Relaxed structures from a DFT study of cyclo[CH(Si)CHCHCHCH] adsorbed on Ni/Si-terminated NiSi(111)

They can include metastable forms and reference structures, such as a clean host or a free molecule. Learned potentials proposed many of the starting structures, and made any amorphous part.

A slab (C5H5Ni42Si49), relaxed in rev-vdW-DF2 with the first 51 atoms held:
101
Lattice="12.2077 0 0 -3.6401 9.4845 0 0 0 25" pbc="T T F"
Si 10.925 0.632 6
Si 5.643 3.794 6
Si 0.36 6.955 6
Ni 10.224 2.833 6.214
Ni 4.942 5.995 6.214
Ni -0.341 9.156 6.214
Si 5.426 0.475 6.349
Si 0.144 3.637 6.349
Si 7.069 6.798 6.349
Si 1.746 1.488 6.425
Si 8.671 4.65 6.425
Si 3.389 7.811 6.425
Ni 3.874 2.291 6.56
Ni -1.409 5.453 6.56
Ni 5.516 8.614 6.56
Si 8.455 1.331 6.774
Si 3.172 4.492 6.774
Si -2.11 7.654 6.774
Ni 6.365 2.25 7.511
Ni 1.083 5.412 7.511
Ni 8.008 8.573 7.511
Ni -0.119 1.743 7.78
Ni 6.806 4.905 7.78
Ni 1.523 8.066 7.78
Si 9.998 2.662 8.517
Si 4.716 5.824 8.517
Si -0.567 8.985 8.517
Ni 2.372 1.702 8.731
Ni 9.297 4.863 8.731
Ni 4.015 8.025 8.731
Si 6.102 0.357 8.942
Si 4.499 2.505 8.866
Si 0.82 3.518 8.942
Si -0.783 5.667 8.866
Si 7.745 6.68 8.942
Si 6.142 8.828 8.866
Ni 8.229 1.16 9.077
Ni 2.947 4.321 9.077
Ni -2.336 7.483 9.077
Si 0.603 0.2 9.291
Si 7.528 3.361 9.291
Si 2.246 6.522 9.291
Ni 10.721 1.119 10.028
Ni 5.438 4.28 10.028
Ni 0.156 7.441 10.028
Ni 4.236 0.612 10.296
Ni -1.046 3.773 10.296
Ni 5.879 6.934 10.296
Si 2.147 1.531 11.033
Si 9.072 4.692 11.033
Si 3.789 7.854 11.033
Ni 6.746 0.568 11.152
Ni 1.453 3.735 11.207
Ni 8.367 6.892 11.279
Si 8.859 1.368 11.425
Si 3.572 4.516 11.402
Si -1.696 7.662 11.429
Si 6.811 8.7 11.44
Si 5.171 2.379 11.457
Si -0.089 5.53 11.496
Ni 0.393 0.015 11.573
Ni 7.315 3.175 11.584
Ni 2.036 6.371 11.625
Si -0.309 2.24 11.772
Si 6.607 5.39 11.778
Si 1.333 8.575 11.809
Ni 4.494 6.285 12.495
Ni -0.771 9.467 12.526
Ni 9.7 3.098 12.697
Ni 3.287 2.63 12.833
Ni 4.942 8.927 12.823
Ni -1.966 5.751 12.87
Si 6.523 0.536 13.409
Si 1.275 3.446 13.593
Ni 7.442 8.742 13.629
Ni 5.689 2.625 13.694
Si 8.186 6.497 13.665
Ni 0.452 5.693 13.751
Ni -0.414 1.821 13.935
Si -2.657 9.471 13.941
Si 4.184 4.431 14.036
Ni 6.338 5.096 13.958
Si -0.991 7.573 14.032
Ni 1.244 8.225 14.035
Si 9.662 1.061 14.054
Si 7.827 3.397 14.118
Si 2.6 6.276 14.067
Si 4.167 0.949 14.253
Si -1.045 4.034 14.274
Si 5.786 7.272 14.287
Si 3.711 8.351 14.899
C 8.87 1.253 15.81
C 8.205 2.655 15.924
C 7.811 0.219 16.314
H 8.852 3.394 16.43
H 9.752 1.203 16.473
C 6.923 2.389 16.632
C 6.7 1.072 16.825
H 6.236 3.185 16.923
H 4.59 9.062 17.108
H 5.812 0.658 17.305

A slab (C5H5Ni42Si49), relaxed in rev-vdW-DF2 with the first 51 atoms held:
101
Lattice="12.2077 0 0 -3.6401 9.4845 0 0 0 25" pbc="T T F"
Si 10.925 0.632 6
Si 5.643 3.794 6
Si 0.36 6.955 6
Ni 10.224 2.833 6.214
Ni 4.942 5.995 6.214
Ni -0.341 9.156 6.214
Si 5.426 0.475 6.349
Si 0.144 3.637 6.349
Si 7.069 6.798 6.349
Si 1.746 1.488 6.425
Si 8.671 4.65 6.425
Si 3.389 7.811 6.425
Ni 3.874 2.291 6.56
Ni -1.409 5.453 6.56
Ni 5.516 8.614 6.56
Si 8.455 1.331 6.774
Si 3.172 4.492 6.774
Si -2.11 7.654 6.774
Ni 6.365 2.25 7.511
Ni 1.083 5.412 7.511
Ni 8.008 8.573 7.511
Ni -0.119 1.743 7.78
Ni 6.806 4.905 7.78
Ni 1.523 8.066 7.78
Si 9.998 2.662 8.517
Si 4.716 5.824 8.517
Si -0.567 8.985 8.517
Ni 2.372 1.702 8.731
Ni 9.297 4.863 8.731
Ni 4.015 8.025 8.731
Si 6.102 0.357 8.942
Si 4.499 2.505 8.866
Si 0.82 3.518 8.942
Si -0.783 5.667 8.866
Si 7.745 6.68 8.942
Si 6.142 8.828 8.866
Ni 8.229 1.16 9.077
Ni 2.947 4.321 9.077
Ni -2.336 7.483 9.077
Si 0.603 0.2 9.291
Si 7.528 3.361 9.291
Si 2.246 6.522 9.291
Ni 10.721 1.119 10.028
Ni 5.438 4.28 10.028
Ni 0.156 7.441 10.028
Ni 4.236 0.612 10.296
Ni -1.046 3.773 10.296
Ni 5.879 6.934 10.296
Si 2.147 1.531 11.033
Si 9.072 4.692 11.033
Si 3.789 7.854 11.033
Ni 6.735 0.566 11.152
Ni 1.455 3.733 11.221
Ni 8.357 6.891 11.276
Si 8.856 1.341 11.427
Si 3.592 4.567 11.438
Si -1.699 7.665 11.418
Si 6.809 8.708 11.421
Si 5.156 2.389 11.482
Si -0.092 5.533 11.488
Ni 0.396 0.015 11.557
Ni 7.296 3.167 11.558
Ni 2.044 6.365 11.647
Si -0.321 2.233 11.785
Si 6.591 5.381 11.776
Si 1.328 8.569 11.791
Ni -0.773 9.473 12.525
Ni 9.712 3.085 12.654
Ni 4.475 6.362 12.683
Ni 3.278 2.622 12.843
Ni -1.978 5.75 12.848
Ni 4.957 8.918 12.859
Si 6.525 0.581 13.405
Si 1.23 3.395 13.595
Si 8.219 6.517 13.643
Ni 7.469 8.793 13.571
Ni 0.383 5.662 13.749
Ni 5.672 2.608 13.774
Si 0.989 0.064 13.92
Si 7.817 3.325 13.899
Ni -0.506 1.822 13.96
Si 4.186 4.396 14.044
Ni 6.374 5.049 13.953
Si -1.053 7.572 14.025
Ni 1.153 8.226 13.999
Si 2.498 6.128 14.111
Si 9.57 1.02 14.243
Si 4.133 0.942 14.293
Si -1.101 4.022 14.276
Si 6.018 7.268 14.372
Si 3.491 8.194 14.613
C 8.903 0.579 16.087
C 4.486 8.71 16.159
C 5.622 7.655 16.258
H 8.325 1.43 16.475
C 10.164 0.258 16.83
H 5.32 6.729 16.767
C 6.742 8.413 16.893
H 3.865 8.701 17.073
H 10.862 1.026 17.168
H 7.641 7.938 17.289

A slab (C5H5Ni42Si49), relaxed in rev-vdW-DF2 with the first 51 atoms held:
101
Lattice="12.2077 0 0 -3.6401 9.4845 0 0 0 25" pbc="T T F"
Si 10.925 0.632 6
Si 5.643 3.794 6
Si 0.36 6.955 6
Ni 10.224 2.833 6.214
Ni 4.942 5.995 6.214
Ni -0.341 9.156 6.214
Si 5.426 0.475 6.349
Si 0.144 3.637 6.349
Si 7.069 6.798 6.349
Si 1.746 1.488 6.425
Si 8.671 4.65 6.425
Si 3.389 7.811 6.425
Ni 3.874 2.291 6.56
Ni -1.409 5.453 6.56
Ni 5.516 8.614 6.56
Si 8.455 1.331 6.774
Si 3.172 4.492 6.774
Si -2.11 7.654 6.774
Ni 6.365 2.25 7.511
Ni 1.083 5.412 7.511
Ni 8.008 8.573 7.511
Ni -0.119 1.743 7.78
Ni 6.806 4.905 7.78
Ni 1.523 8.066 7.78
Si 9.998 2.662 8.517
Si 4.716 5.824 8.517
Si -0.567 8.985 8.517
Ni 2.372 1.702 8.731
Ni 9.297 4.863 8.731
Ni 4.015 8.025 8.731
Si 6.102 0.357 8.942
Si 4.499 2.505 8.866
Si 0.82 3.518 8.942
Si -0.783 5.667 8.866
Si 7.745 6.68 8.942
Si 6.142 8.828 8.866
Ni 8.229 1.16 9.077
Ni 2.947 4.321 9.077
Ni -2.336 7.483 9.077
Si 0.603 0.2 9.291
Si 7.528 3.361 9.291
Si 2.246 6.522 9.291
Ni 10.721 1.119 10.028
Ni 5.438 4.28 10.028
Ni 0.156 7.441 10.028
Ni 4.236 0.612 10.296
Ni -1.046 3.773 10.296
Ni 5.879 6.934 10.296
Si 2.147 1.531 11.033
Si 9.072 4.692 11.033
Si 3.789 7.854 11.033
Ni 6.722 0.564 11.233
Ni 8.36 6.879 11.218
Ni 1.441 3.728 11.25
Si 8.849 1.346 11.396
Si 3.579 4.521 11.412
Si -1.707 7.67 11.425
Si 6.811 8.71 11.438
Si 5.174 2.372 11.461
Si -0.128 5.53 11.504
Ni 0.381 0.01 11.567
Ni 7.313 3.186 11.609
Ni 2.02 6.332 11.594
Si -0.294 2.227 11.79
Si 6.589 5.38 11.81
Si 1.324 8.548 11.795
Ni 9.816 3.112 12.474
Ni -0.782 9.472 12.521
Ni 4.479 6.308 12.603
Ni 4.936 8.95 12.818
Ni 3.301 2.599 12.856
Ni -2.014 5.781 12.894
Si 8.119 6.75 13.505
Si 6.553 0.225 13.624
Si 1.255 3.438 13.646
Ni 5.725 2.461 13.687
Ni 0.424 5.649 13.728
Ni 7.373 8.9 13.671
Si 0.961 0.063 13.927
Si 9.523 1.23 14.01
Ni -0.498 1.886 13.99
Si 7.877 2.996 13.98
Si 4.237 4.374 13.96
Si 2.563 6.342 13.963
Si -1.036 7.607 14.034
Ni 1.16 8.164 13.99
Ni 6.429 4.998 14.069
Si 4.188 0.875 14.247
Si -1.17 4.074 14.334
Si 5.772 7.329 14.259
Si 8.818 4.935 14.945
C 6.409 5.514 16.104
C 5.87 6.944 16.173
H 5.794 4.745 16.579
C 7.858 5.562 16.582
H 4.878 7.056 16.642
C 6.979 7.733 16.776
C 8.078 6.974 16.986
H 6.915 8.806 16.959
H 8.116 4.812 17.348
H 9.029 7.346 17.37

A slab (C5H5Ni42Si49), relaxed in rev-vdW-DF2 with the first 51 atoms held:
101
Lattice="12.2077 0 0 -3.6401 9.4845 0 0 0 25" pbc="T T F"
Si 10.925 0.632 6
Si 5.643 3.794 6
Si 0.36 6.955 6
Ni 10.224 2.833 6.214
Ni 4.942 5.995 6.214
Ni -0.341 9.156 6.214
Si 5.426 0.475 6.349
Si 0.144 3.637 6.349
Si 7.069 6.798 6.349
Si 1.746 1.488 6.425
Si 8.671 4.65 6.425
Si 3.389 7.811 6.425
Ni 3.874 2.291 6.56
Ni -1.409 5.453 6.56
Ni 5.516 8.614 6.56
Si 8.455 1.331 6.774
Si 3.172 4.492 6.774
Si -2.11 7.654 6.774
Ni 6.365 2.25 7.511
Ni 1.083 5.412 7.511
Ni 8.008 8.573 7.511
Ni -0.119 1.743 7.78
Ni 6.806 4.905 7.78
Ni 1.523 8.066 7.78
Si 9.998 2.662 8.517
Si 4.716 5.824 8.517
Si -0.567 8.985 8.517
Ni 2.372 1.702 8.731
Ni 9.297 4.863 8.731
Ni 4.015 8.025 8.731
Si 6.102 0.357 8.942
Si 4.499 2.505 8.866
Si 0.82 3.518 8.942
Si -0.783 5.667 8.866
Si 7.745 6.68 8.942
Si 6.142 8.828 8.866
Ni 8.229 1.16 9.077
Ni 2.947 4.321 9.077
Ni -2.336 7.483 9.077
Si 0.603 0.2 9.291
Si 7.528 3.361 9.291
Si 2.246 6.522 9.291
Ni 10.721 1.119 10.028
Ni 5.438 4.28 10.028
Ni 0.156 7.441 10.028
Ni 4.236 0.612 10.296
Ni -1.046 3.773 10.296
Ni 5.879 6.934 10.296
Si 2.147 1.531 11.033
Si 9.072 4.692 11.033
Si 3.789 7.854 11.033
Ni 6.756 0.556 11.205
Ni 8.332 6.897 11.227
Ni 1.405 3.72 11.287
Si 3.567 4.467 11.414
Si -1.738 7.639 11.414
Si 8.899 1.359 11.469
Si 5.167 2.353 11.482
Si -0.139 5.543 11.458
Si 6.851 8.711 11.458
Ni 0.399 0.004 11.568
Ni 7.318 3.122 11.588
Ni 2.036 6.319 11.559
Si 6.669 5.343 11.724
Si -0.368 2.216 11.79
Si 1.372 8.548 11.753
Ni 4.545 6.244 12.506
Ni -0.756 9.426 12.486
Ni 3.265 2.55 12.839
Ni 9.717 3.19 12.756
Ni -2.019 5.765 12.929
Ni 5.023 8.853 12.85
Si 6.572 0.183 13.583
Ni 0.545 5.631 13.609
Ni 5.589 2.364 13.742
Si 1.274 3.394 13.663
Ni 7.524 8.851 13.73
Si 6.321 6.996 13.85
Si 1.083 0.331 13.857
Ni 6.373 4.752 13.862
Si 2.681 6.309 13.902
Si -0.859 7.516 13.924
Ni 1.271 8.105 13.943
Ni -0.523 1.905 13.986
Si 7.711 2.732 13.972
Si 4.168 4.315 14.017
Si 9.556 1.111 14.059
Si 4.112 0.76 14.325
Si 8.567 4.927 14.345
Si -0.97 4.15 14.407
Si 9.062 7.377 14.567
C 9.191 5.04 16.147
C -1.552 4.528 16.246
C 9.263 6.584 16.378
H 10.754 3.598 16.828
C -0.803 5.688 16.816
H 8.53 4.54 16.871
C -1.561 6.803 16.891
H 8.457 6.972 17.021
H 0.255 5.639 17.082
H -1.204 7.775 17.238

A slab (C5H5Ni42Si49), relaxed in rev-vdW-DF2 with the first 51 atoms held:
101
Lattice="12.2077 0 0 -3.6401 9.4845 0 0 0 25" pbc="T T F"
Si 10.925 0.632 6
Si 5.643 3.794 6
Si 0.36 6.955 6
Ni 10.224 2.833 6.214
Ni 4.942 5.995 6.214
Ni -0.341 9.156 6.214
Si 5.426 0.475 6.349
Si 0.144 3.637 6.349
Si 7.069 6.798 6.349
Si 1.746 1.488 6.425
Si 8.671 4.65 6.425
Si 3.389 7.811 6.425
Ni 3.874 2.291 6.56
Ni -1.409 5.453 6.56
Ni 5.516 8.614 6.56
Si 8.455 1.331 6.774
Si 3.172 4.492 6.774
Si -2.11 7.654 6.774
Ni 6.365 2.25 7.511
Ni 1.083 5.412 7.511
Ni 8.008 8.573 7.511
Ni -0.119 1.743 7.78
Ni 6.806 4.905 7.78
Ni 1.523 8.066 7.78
Si 9.998 2.662 8.517
Si 4.716 5.824 8.517
Si -0.567 8.985 8.517
Ni 2.372 1.702 8.731
Ni 9.297 4.863 8.731
Ni 4.015 8.025 8.731
Si 6.102 0.357 8.942
Si 4.499 2.505 8.866
Si 0.82 3.518 8.942
Si -0.783 5.667 8.866
Si 7.745 6.68 8.942
Si 6.142 8.828 8.866
Ni 8.229 1.16 9.077
Ni 2.947 4.321 9.077
Ni -2.336 7.483 9.077
Si 0.603 0.2 9.291
Si 7.528 3.361 9.291
Si 2.246 6.522 9.291
Ni 10.721 1.119 10.028
Ni 5.438 4.28 10.028
Ni 0.156 7.441 10.028
Ni 4.236 0.612 10.296
Ni -1.046 3.773 10.296
Ni 5.879 6.934 10.296
Si 2.147 1.531 11.033
Si 9.072 4.692 11.033
Si 3.789 7.854 11.033
Ni 1.453 3.716 11.182
Ni 8.383 6.887 11.222
Ni 6.714 0.564 11.263
Si 8.858 1.341 11.411
Si 3.573 4.493 11.418
Si -1.689 7.701 11.435
Si 5.16 2.377 11.479
Si -0.117 5.541 11.471
Si 6.827 8.691 11.473
Ni 0.395 0.021 11.621
Ni 7.304 3.172 11.575
Ni 2.016 6.33 11.584
Si -0.314 2.233 11.794
Si 6.617 5.39 11.775
Si 1.322 8.546 11.769
Ni 9.784 3.134 12.516
Ni 4.5 6.288 12.508
Ni 2.84 0.009 12.649
Ni -1.989 5.757 12.829
Ni 4.95 8.911 12.841
Ni 3.298 2.591 12.973
Si 1.219 3.664 13.467
Si 6.596 0.211 13.65
Si 8.172 6.551 13.598
Ni 5.785 2.491 13.674
Ni 7.292 8.798 13.736
Ni 0.413 5.719 13.759
Si 7.913 3.195 13.929
Ni 1.164 8.136 13.948
Si 9.51 1.236 14.025
Ni -0.494 1.873 13.995
Si 4.274 4.43 14.019
Ni 6.462 4.987 13.966
Si 2.605 6.327 13.954
Si -1.048 7.502 14.049
Si -2.788 9.161 14.022
Si 4.353 0.873 14.313
Si -1.17 4.08 14.292
Si 5.793 7.169 14.27
Si 1.819 1.701 14.584
C 3.875 0.996 16.347
C 2.547 1.737 16.421
H 0.278 9.438 16.672
H 5.943 1.726 16.839
C 4.878 1.945 16.76
C 2.912 3.101 16.815
H 2.196 3.918 16.909
H 1.759 1.254 17.02
C 4.285 3.202 16.98
H 4.829 4.113 17.225
